Relaxed structures: InAs/In0.1875Al0.8125As0.375Sb0.625 on In0.75Al0.25As(001)

Each layer is strained to the substrate's lattice, and an alloy is one quasirandom cell.

Bulk In0.1875Al0.8125As0.375Sb0.625, strained in its (001) plane (13 Al, 6 As, 3 In and 10 Sb atoms), relaxed in r2SCAN+rVV10:
32
Lattice="8.4584 0 0 0 8.4584 0 0 0 12.2121" pbc="T T T"
In 4.158 4.208 0.685
Al 4.227 0.01 0.776
Al 0.113 4.201 0.849
Al 0 0.014 0.943
As 2.137 0.002 2.216
As 6.319 0.012 2.213
As 2.072 4.228 2.315
Sb 6.403 4.221 2.347
Al 2.096 2.088 3.617
Al 2.096 6.372 3.618
Al 6.356 1.957 3.722
Al 6.359 6.506 3.725
Sb 4.199 1.993 5.188
Sb 4.191 6.476 5.206
Sb 0.022 2.073 5.289
Sb 0.035 6.394 5.312
In 4.26 4.226 6.782
Al 4.122 0.02 6.913
Al 8.433 4.22 6.852
Al 0.112 0.021 6.955
Sb 6.325 0.001 8.418
As 2.139 0.099 8.358
Sb 2.07 4.138 8.444
Sb 6.387 4.234 8.545
In 2.174 6.469 9.947
Al 2.201 1.972 9.954
Al 6.253 2.071 10.064
Al 6.252 6.391 10.07
As 4.193 1.974 11.439
Sb 0.036 2.064 11.51
As 4.276 6.471 11.522
Sb 8.404 6.375 11.597

A superlattice of the two layers (20 Al, 33 As, 28 In and 15 Sb atoms), relaxed in r2SCAN:
96
Lattice="8.4584 0 0 0 8.4584 0 0 0 36.9274" pbc="T T T"
In 8.455 4.232 0.713
In 4.232 4.234 0.755
In 4.199 8.449 0.798
In 0.031 8.451 0.793
As 2.103 4.232 2.297
As 6.355 4.23 2.298
As 6.346 8.454 2.312
As 2.113 8.452 2.371
In 2.112 2.133 3.884
In 6.348 2.115 3.866
In 2.111 6.322 3.891
In 6.348 6.34 3.87
As 4.235 2.118 5.427
As 8.455 2.117 5.435
As 4.235 6.338 5.431
As 8.454 6.339 5.44
In 0.001 0 6.992
In 4.23 0 6.984
In 4.233 4.227 6.989
In 8.457 4.227 6.996
As 2.118 0 8.548
As 6.343 0 8.547
As 2.12 4.228 8.544
As 6.342 4.228 8.544
In 2.12 2.118 10.104
In 6.342 2.119 10.099
In 2.12 6.34 10.104
In 6.342 6.339 10.1
As 8.457 2.132 11.65
As 4.235 2.122 11.665
As 4.235 6.338 11.666
As 8.457 6.327 11.651
In 4.245 0.001 13.211
In 8.448 0.001 13.172
In 0.001 4.229 13.237
In 4.232 4.229 13.235
As 2.098 0.003 14.714
As 6.366 0.002 14.762
As 2.118 4.229 14.797
As 6.344 4.23 14.805
In 2.098 2.077 16.308
In 6.364 2.099 16.345
In 2.097 6.386 16.302
In 6.364 6.363 16.343
As 4.214 1.999 17.862
As 0.021 2.108 17.931
As 0.023 6.355 17.923
As 4.212 6.464 17.853
Al 0.086 4.236 19.232
In 4.158 4.235 19.258
Al 0.015 8.457 19.264
Al 4.213 8.457 19.302
As 6.371 8.45 20.629
As 2.083 0.001 20.659
As 2.003 4.236 20.769
Sb 6.446 4.244 20.822
Al 6.386 1.945 22.142
Al 2.055 2.091 22.06
Al 2.056 6.376 22.069
Al 6.389 6.523 22.188
Sb 4.202 1.99 23.587
Sb 4.186 6.482 23.625
Sb 0.012 2.071 23.759
Sb 0.034 6.398 23.8
In 4.268 4.222 25.203
Al 4.123 0.026 25.336
Al 8.429 4.217 25.319
Al 0.113 0.026 25.423
As 2.15 0.102 26.801
Sb 6.317 0.002 26.864
Sb 2.082 4.135 26.887
Sb 6.378 4.234 27
Al 2.202 1.968 28.4
In 2.172 6.47 28.392
Al 6.253 2.067 28.514
Al 6.251 6.395 28.522
As 4.191 1.97 29.88
Sb 0.039 2.051 29.964
As 4.274 6.476 29.967
Sb 8.405 6.387 30.059
In 4.155 4.205 31.327
Al 4.229 0.013 31.433
Al 0.123 4.197 31.502
Al 8.457 0.018 31.644
As 2.165 0.002 32.897
As 6.292 0.02 32.906
As 2.083 4.222 32.971
Sb 6.4 4.206 32.975
Al 2.129 2.092 34.296
Al 2.128 6.362 34.286
Al 6.321 1.983 34.409
Al 6.325 6.471 34.366
Sb 0.026 2.071 35.897
Sb 4.194 2.092 35.932
Sb 0.018 6.383 35.878
Sb 4.205 6.362 35.909
